Relaxed structures: F-43m BP(111)B on P63/mmc MoTe2(0001)

4 cells of BP(111)B on 3 of MoTe2(0001), with [1-10] along [1-100]; the film is strained by −4.1% and −4.1% in the plane and +1.0% along its normal. The learned potential PET-MAD placed the film on the substrate, for up to three pairs of terminations. DFT then relaxed up to 6 Å on each side of the interface, with the rest of the substrate held and the rest of the film rigid, and the same atoms of each slab alone.

The interface (36 B, 12 Mo, 36 P and 24 Te atoms), relaxed in r2SCAN+rVV10:
108
Lattice="0 6.1415 0 -5.3187 -3.0708 0 0 0 64.8" pbc="T T F"
Te -3.551 -2.047 6.823
Te -1.778 1.024 6.823
Te -0.005 4.094 6.823
Mo -1.78 -1.023 8.612
Mo -3.553 2.048 8.612
Mo -0.007 2.048 8.612
Te -3.552 -2.047 10.406
Te -1.779 1.024 10.406
Te -0.006 4.094 10.406
Te -1.773 -1.024 13.884
Te -3.546 2.047 13.884
Te 0 2.047 13.884
Mo -3.546 -2.047 15.679
Mo -1.773 1.024 15.679
Mo 0 4.094 15.679
Te -1.773 -1.024 17.475
Te -3.546 2.047 17.475
Te 0 2.047 17.475
Te -3.546 -2.047 21.004
Te -1.773 1.024 21.004
Te 0 4.094 21.004
Mo -1.773 -1.024 22.799
Mo -3.546 2.047 22.799
Mo 0 2.047 22.799
Te -3.546 -2.047 24.595
Te -1.773 1.024 24.595
Te 0 4.094 24.595
Te -5.317 -1.027 28.122
Te -3.544 2.044 28.063
Te -1.771 5.115 28.095
Mo -1.814 1.02 29.889
Mo -5.295 1.058 29.888
Mo -3.522 4.054 29.888
Te -5.316 -1.027 31.604
Te -3.543 2.044 31.73
Te -1.77 5.114 31.678
P -3.612 -1.028 34.484
P -0.841 0.563 34.486
P -0.85 3.51 34.484
B -5.313 -1.031 35.34
B -2.438 0.133 35.356
B -2.441 3.949 35.355
B -0.424 5.106 35.355
P -5.313 -1.03 37.248
P -2.653 0.508 37.244
P -5.31 2.04 37.244
P -2.656 3.574 37.244
B -4.427 0.503 37.928
B -1.765 2.042 37.929
B -4.428 3.578 37.928
B -1.767 5.112 37.953
P -4.426 0.505 39.889
P -1.767 2.041 39.889
P -4.426 3.576 39.889
P -1.767 5.112 39.889
B -3.54 -1.03 40.578
B -0.88 0.505 40.578
B -3.54 2.041 40.578
B -0.88 3.576 40.578
P -3.54 -1.03 42.53
P -0.88 0.505 42.53
P -3.54 2.041 42.53
P -0.88 3.576 42.53
B -5.313 -1.03 43.219
B -2.653 0.506 43.219
B -5.313 2.041 43.219
B -2.653 3.576 43.219
P -5.313 -1.03 45.171
P -2.653 0.506 45.171
P -5.313 2.041 45.171
P -2.653 3.576 45.171
B -4.426 0.506 45.859
B -1.767 2.041 45.859
B -4.426 3.576 45.859
B -1.767 5.112 45.859
P -4.426 0.505 47.811
P -1.767 2.041 47.811
P -4.426 3.576 47.811
P -1.767 5.112 47.811
B -3.54 -1.03 48.5
B -0.88 0.505 48.5
B -3.54 2.041 48.5
B -0.88 3.576 48.5
P -3.54 -1.03 50.452
P -0.88 0.505 50.452
P -3.54 2.041 50.452
P -0.88 3.576 50.452
B -5.313 -1.03 51.141
B -2.653 0.506 51.141
B -5.313 2.041 51.141
B -2.653 3.576 51.141
P -5.299 -1.053 53.103
P -2.652 0.505 53.061
P -5.299 2.062 53.103
P -2.68 3.576 53.103
B -4.428 0.505 53.719
B -1.766 2.043 53.72
B -1.765 5.108 53.718
B -4.427 3.576 53.923
P -1.782 -1.007 55.656
P -4.402 0.506 55.659
P -1.781 2.017 55.659
B -0.882 3.576 55.983
P -4.427 3.577 56.164
B -3.467 -0.902 56.497
B -1.027 0.505 56.498
B -3.467 1.916 56.499
P -2.651 0.508 57.87

The strained slab of F-43m BP(111)B alone (36 B and 36 P atoms), relaxed in r2SCAN+rVV10:
72
Lattice="0 6.1415 0 -5.3187 -3.0708 0 0 0 38.4" pbc="T T F"
P -3.593 -1.038 7.3
P -0.857 0.549 7.296
P -0.865 3.529 7.3
B -5.308 -1.017 8.291
B -2.283 -0.151 8.523
B -2.285 4.217 8.515
B -0.751 5.106 8.523
P -5.315 -1.03 10.25
P -2.635 0.464 10.337
P -2.636 3.611 10.335
P -0.043 5.109 10.337
B -4.435 0.495 10.981
B -1.764 2.036 10.979
B -4.436 3.578 10.979
B -1.773 5.105 11.131
P -4.43 0.503 12.976
P -1.771 2.038 12.976
P -4.43 3.574 12.976
P -1.771 5.109 12.976
B -3.543 -1.032 13.665
B -0.884 0.503 13.665
B -3.543 2.038 13.665
B -0.884 3.574 13.665
P -3.544 -1.032 15.617
P -0.884 0.503 15.617
P -3.544 2.038 15.617
P -0.884 3.574 15.617
B -5.316 -1.032 16.306
B -2.657 0.503 16.306
B -5.316 2.038 16.306
B -2.657 3.574 16.306
P -5.316 -1.032 18.258
P -2.657 0.503 18.258
P -5.316 2.038 18.258
P -2.657 3.574 18.258
B -4.43 0.503 18.947
B -1.77 2.038 18.947
B -4.43 3.574 18.947
B -1.77 5.109 18.947
P -4.43 0.503 20.899
P -1.771 2.038 20.899
P -4.43 3.574 20.899
P -1.771 5.109 20.899
B -3.543 -1.032 21.587
B -0.884 0.503 21.587
B -3.543 2.038 21.587
B -0.884 3.574 21.587
P -3.544 -1.032 23.539
P -0.884 0.503 23.539
P -3.544 2.038 23.539
P -0.884 3.574 23.539
B -5.316 -1.032 24.228
B -2.657 0.503 24.228
B -5.316 2.038 24.228
B -2.657 3.574 24.228
P -2.656 0.502 26.148
P -5.303 -1.056 26.191
P -5.303 2.06 26.191
P -2.684 3.573 26.191
B -4.432 0.502 26.807
B -1.769 2.04 26.807
B -1.769 5.106 26.806
B -4.431 3.574 27.011
P -1.786 -1.01 28.744
P -4.405 0.503 28.746
P -1.784 2.015 28.746
B -0.886 3.574 29.07
P -4.431 3.574 29.252
B -3.471 -0.905 29.584
B -1.031 0.502 29.585
B -3.471 1.913 29.586
P -2.655 0.505 30.957

The interface (36 B, 12 Mo, 36 P and 24 Te atoms), relaxed in r2SCAN+rVV10:
108
Lattice="0 6.1415 0 -5.3187 -3.0708 0 0 0 64" pbc="T T F"
Te -3.551 -2.047 7.034
Te -1.778 1.024 7.034
Te -0.005 4.094 7.034
Mo -1.78 -1.023 8.824
Mo -3.553 2.048 8.824
Mo -0.007 2.048 8.824
Te -3.552 -2.047 10.617
Te -1.779 1.024 10.617
Te -0.006 4.094 10.617
Te -1.773 -1.024 14.095
Te -3.546 2.047 14.095
Te 0 2.047 14.095
Mo -3.546 -2.047 15.891
Mo -1.773 1.024 15.891
Mo 0 4.094 15.891
Te -1.773 -1.024 17.686
Te -3.546 2.047 17.686
Te 0 2.047 17.686
Te -3.546 -2.047 21.215
Te -1.773 1.024 21.215
Te 0 4.094 21.215
Mo -1.773 -1.024 23.01
Mo -3.546 2.047 23.01
Mo 0 2.047 23.01
Te -3.546 -2.047 24.806
Te -1.773 1.024 24.806
Te 0 4.094 24.806
Te -5.301 -3.022 28.341
Te -3.525 0.047 28.374
Te -1.752 3.119 28.356
Mo -5.311 -0.998 30.147
Mo -1.725 -0.974 30.149
Mo -3.542 2.119 30.144
Te -3.524 0.053 31.908
Te -1.756 3.116 31.916
Te -5.296 -3.021 31.98
B -3.473 0.119 34.643
P -1.694 3.199 35.37
P -4.332 -1.368 35.576
P -1.75 0.124 35.572
P -4.329 1.615 35.571
B -0.841 1.71 36.167
B -3.41 3.195 36.166
B -0.838 4.683 36.168
B -3.47 0.125 36.493
P -0.81 1.658 38.168
P -3.473 3.196 38.167
P -0.809 4.736 38.167
P -3.47 0.126 38.341
B -5.242 -2.945 38.872
B -2.571 -1.431 38.898
B -5.267 0.126 38.898
B -2.572 1.682 38.899
P -5.244 -2.945 40.846
P -2.584 -1.41 40.846
P -5.244 0.126 40.846
P -2.584 1.661 40.846
B -4.357 -1.41 41.535
B -1.698 0.125 41.535
B -4.357 1.661 41.535
B -1.698 3.196 41.535
P -4.357 -1.41 43.487
P -1.698 0.125 43.487
P -4.357 1.661 43.487
P -1.698 3.196 43.487
B -3.47 0.125 44.176
B -0.811 1.661 44.176
B -3.47 3.196 44.176
B -0.811 4.732 44.176
P -3.47 0.125 46.128
P -0.811 1.661 46.128
P -3.47 3.196 46.128
P -0.811 4.732 46.128
B -5.243 -2.945 46.817
B -2.584 -1.41 46.817
B -5.243 0.126 46.817
B -2.584 1.661 46.817
P -5.244 -2.945 48.769
P -2.584 -1.41 48.769
P -5.244 0.126 48.769
P -2.584 1.661 48.769
B -4.357 -1.41 49.457
B -1.698 0.125 49.457
B -4.357 1.661 49.457
B -1.698 3.196 49.457
P -4.357 -1.41 51.409
P -1.698 0.125 51.409
P -4.357 1.661 51.409
P -1.698 3.196 51.409
B -3.47 0.125 52.098
B -0.811 1.661 52.098
B -3.47 3.196 52.098
B -0.811 4.732 52.098
P -3.473 0.12 54.039
P -0.805 1.66 54.04
P -3.473 3.201 54.039
P -0.811 4.732 54.079
B -5.236 -2.934 54.74
B -2.598 -1.411 54.739
B -5.237 0.114 54.738
B -2.584 1.661 54.675
P -2.593 1.664 56.701
P -5.186 -2.831 56.764
P -2.725 -1.407 56.763
P -5.184 0.013 56.762
B -1.685 0.092 56.974
B -4.409 1.663 56.976
B -1.683 3.237 56.976

The strained slab of F-43m BP(111)B alone (36 B and 36 P atoms), relaxed in r2SCAN+rVV10:
72
Lattice="0 6.1415 0 -5.3187 -3.0708 0 0 0 35.84" pbc="T T F"
B -3.47 0.127 6.826
P -1.696 3.198 7.356
P -4.339 -1.379 7.639
P -1.73 0.127 7.639
P -4.339 1.633 7.64
B -0.847 1.728 8.223
B -3.393 3.198 8.223
B -0.848 4.668 8.223
B -3.468 0.127 8.564
P -0.811 1.664 10.225
P -3.467 3.197 10.225
P -0.811 4.73 10.225
P -3.47 0.126 10.405
B -5.243 -2.944 10.923
B -2.57 -1.431 10.96
B -5.268 0.126 10.96
B -2.57 1.684 10.96
P -5.244 -2.945 12.906
P -2.584 -1.41 12.906
P -5.244 0.126 12.906
P -2.584 1.661 12.906
B -4.357 -1.41 13.595
B -1.698 0.126 13.595
B -4.357 1.661 13.595
B -1.698 3.196 13.595
P -4.357 -1.41 15.547
P -1.698 0.126 15.547
P -4.357 1.661 15.547
P -1.698 3.196 15.547
B -3.471 0.126 16.236
B -0.811 1.661 16.236
B -3.471 3.196 16.236
B -0.811 4.732 16.236
P -3.471 0.126 18.188
P -0.812 1.661 18.188
P -3.471 3.196 18.188
P -0.812 4.732 18.188
B -5.244 -2.945 18.877
B -2.584 -1.41 18.877
B -5.244 0.126 18.877
B -2.584 1.661 18.877
P -5.244 -2.945 20.828
P -2.584 -1.41 20.828
P -5.244 0.126 20.828
P -2.584 1.661 20.828
B -4.357 -1.41 21.517
B -1.698 0.126 21.517
B -4.357 1.661 21.517
B -1.698 3.196 21.517
P -4.357 -1.41 23.469
P -1.698 0.126 23.469
P -4.357 1.661 23.469
P -1.698 3.196 23.469
B -3.471 0.126 24.158
B -0.811 1.661 24.158
B -3.471 3.196 24.158
B -0.811 4.732 24.158
P -3.473 0.12 26.099
P -0.805 1.66 26.1
P -3.473 3.201 26.099
P -0.811 4.732 26.139
B -2.584 1.661 26.735
B -5.236 -2.934 26.8
B -2.598 -1.411 26.799
B -5.237 0.114 26.798
P -5.186 -2.831 28.824
P -2.726 -1.407 28.822
P -5.184 0.013 28.822
P -2.593 1.664 28.761
B -1.685 0.092 29.034
B -4.409 1.663 29.036
B -1.683 3.237 29.035
